Relaxed structures from a DFT study of these cases:
- Zn in place of one Ru atom in the top plane of the Ru(0001) surface
- Zn in place of one Ru atom 2.1 Å below the Ru(0001) surface
- Zn in place of one Ru atom 4.2 Å below the Ru(0001) surface

They can include metastable forms, forms that only their symmetry keeps from distorting, and reference structures, such as a clean host or a free molecule. Many lattices were held, and may come from another functional. Learned potentials proposed many of the starting structures, and made any amorphous part.

A slab (53 Ru and 1 Zn atoms), relaxed in rev-vdW-DF2 with the first 18 atoms held:
54
Lattice="8.127 0 0 -4.0635 7.0382 0 0 0 24.2" pbc="T T F"
Ru 0 1.564 5.5
Ru 2.709 1.564 5.5
Ru 5.418 1.564 5.5
Ru -1.355 3.91 5.5
Ru 1.354 3.91 5.5
Ru 4.064 3.91 5.5
Ru -2.709 6.256 5.5
Ru 0 6.256 5.5
Ru 2.709 6.256 5.5
Ru 1.355 0.782 7.637
Ru 4.064 0.782 7.637
Ru 6.772 0.782 7.637
Ru 0 3.128 7.637
Ru 2.709 3.128 7.637
Ru 5.418 3.128 7.637
Ru -1.355 5.474 7.637
Ru 1.355 5.474 7.637
Ru 4.064 5.474 7.637
Ru 0 1.563 9.765
Ru 2.709 1.563 9.765
Ru 5.418 1.565 9.753
Ru -1.355 3.909 9.753
Ru 1.355 3.908 9.755
Ru 4.064 3.909 9.753
Ru -2.709 6.256 9.765
Ru -0.001 6.256 9.755
Ru 2.71 6.256 9.755
Ru 1.355 0.781 11.93
Ru 4.067 0.779 11.917
Ru 6.77 0.779 11.917
Ru 0.001 3.131 11.917
Ru 2.709 3.13 11.917
Ru 5.419 3.127 11.927
Ru -1.35 5.472 11.917
Ru 1.355 5.473 11.933
Ru 4.061 5.472 11.917
Ru 5.419 1.581 14.036
Ru -1.369 3.9 14.037
Ru 4.081 3.899 14.036
Ru 0.002 1.562 14.061
Ru 2.71 1.562 14.061
Ru 1.355 3.908 14.061
Ru -2.708 6.255 14.061
Ru 0.001 6.255 14.06
Ru 2.711 6.255 14.06
Ru 4.045 0.739 16.115
Ru 6.794 0.738 16.115
Ru 1.356 0.781 16.127
Ru 0.048 3.13 16.115
Ru 2.665 3.13 16.115
Ru -1.326 5.511 16.115
Ru 1.356 5.472 16.104
Ru 4.039 5.51 16.115
Zn 5.42 3.126 16.38

A slab (53 Ru and 1 Zn atoms), relaxed in rev-vdW-DF2 with the first 18 atoms held:
54
Lattice="8.127 0 0 -4.0635 7.0382 0 0 0 24.2" pbc="T T F"
Ru 0 1.564 5.5
Ru 2.709 1.564 5.5
Ru 5.418 1.564 5.5
Ru -1.355 3.91 5.5
Ru 1.354 3.91 5.5
Ru 4.064 3.91 5.5
Ru -2.709 6.256 5.5
Ru 0 6.256 5.5
Ru 2.709 6.256 5.5
Ru 1.355 0.782 7.637
Ru 4.064 0.782 7.637
Ru 6.772 0.782 7.637
Ru 0 3.128 7.637
Ru 2.709 3.128 7.637
Ru 5.418 3.128 7.637
Ru -1.355 5.474 7.637
Ru 1.355 5.474 7.637
Ru 4.064 5.474 7.637
Ru 0.003 1.564 9.75
Ru 2.705 1.564 9.75
Ru -1.353 3.913 9.75
Ru 4.062 3.913 9.75
Ru -0.002 6.253 9.75
Ru 2.711 6.254 9.75
Ru 5.418 1.564 9.783
Ru 1.355 3.91 9.762
Ru -2.709 6.256 9.752
Ru 1.354 0.78 11.924
Ru 4.055 0.777 11.894
Ru 6.78 0.777 11.894
Ru -0.002 3.127 11.921
Ru 2.711 3.127 11.921
Ru 5.418 3.138 11.894
Ru -1.356 5.475 11.924
Ru 1.354 5.476 11.921
Ru 4.065 5.475 11.924
Zn 5.417 1.564 14.027
Ru 0.03 1.567 14.068
Ru 2.678 1.567 14.067
Ru -1.337 3.935 14.067
Ru 1.354 3.91 14.067
Ru 4.045 3.935 14.067
Ru -0.013 6.228 14.067
Ru 2.721 6.228 14.067
Ru -2.709 6.256 14.077
Ru 1.354 0.793 16.138
Ru 4.048 0.773 16.124
Ru 6.787 0.773 16.124
Ru 0.016 3.137 16.118
Ru 2.692 3.137 16.118
Ru 5.418 3.145 16.123
Ru -1.345 5.468 16.138
Ru 1.354 5.455 16.118
Ru 4.053 5.468 16.138

A slab (53 Ru and 1 Zn atoms), relaxed in rev-vdW-DF2 with the first 18 atoms held:
54
Lattice="8.127 0 0 -4.0635 7.0382 0 0 0 24.2" pbc="T T F"
Ru 0 1.564 5.5
Ru 2.709 1.564 5.5
Ru 5.418 1.564 5.5
Ru -1.355 3.91 5.5
Ru 1.354 3.91 5.5
Ru 4.064 3.91 5.5
Ru -2.709 6.256 5.5
Ru 0 6.256 5.5
Ru 2.709 6.256 5.5
Ru 1.355 0.782 7.637
Ru 4.064 0.782 7.637
Ru 6.772 0.782 7.637
Ru 0 3.128 7.637
Ru 2.709 3.128 7.637
Ru 5.418 3.128 7.637
Ru -1.355 5.474 7.637
Ru 1.355 5.474 7.637
Ru 4.064 5.474 7.637
Ru 2.709 1.565 9.734
Ru 1.355 3.91 9.734
Ru 4.063 3.909 9.734
Ru 0.003 1.566 9.752
Ru 5.414 1.566 9.752
Ru -1.355 3.912 9.757
Ru -2.708 6.255 9.757
Ru -0.002 6.255 9.757
Ru 2.709 6.252 9.751
Ru 1.329 0.753 11.928
Ru 4.085 0.753 11.928
Ru 6.771 0.782 11.925
Ru -0.038 3.122 11.928
Zn 2.708 3.128 11.903
Ru 5.453 3.122 11.928
Ru -1.356 5.474 11.936
Ru 1.34 5.509 11.928
Ru 4.075 5.508 11.928
Ru -0.005 1.562 14.069
Ru 2.706 1.576 14.095
Ru 5.417 1.562 14.069
Ru -1.357 3.912 14.072
Ru 1.362 3.903 14.095
Ru 4.05 3.904 14.095
Ru -2.71 6.255 14.072
Ru -0.005 6.255 14.072
Ru 2.706 6.258 14.069
Ru 1.356 0.78 16.128
Ru 4.053 0.78 16.128
Ru 6.769 0.781 16.123
Ru -0.003 3.133 16.127
Ru 2.705 3.128 16.132
Ru 5.413 3.134 16.128
Ru -1.358 5.474 16.122
Ru 1.346 5.47 16.128
Ru 4.064 5.47 16.128
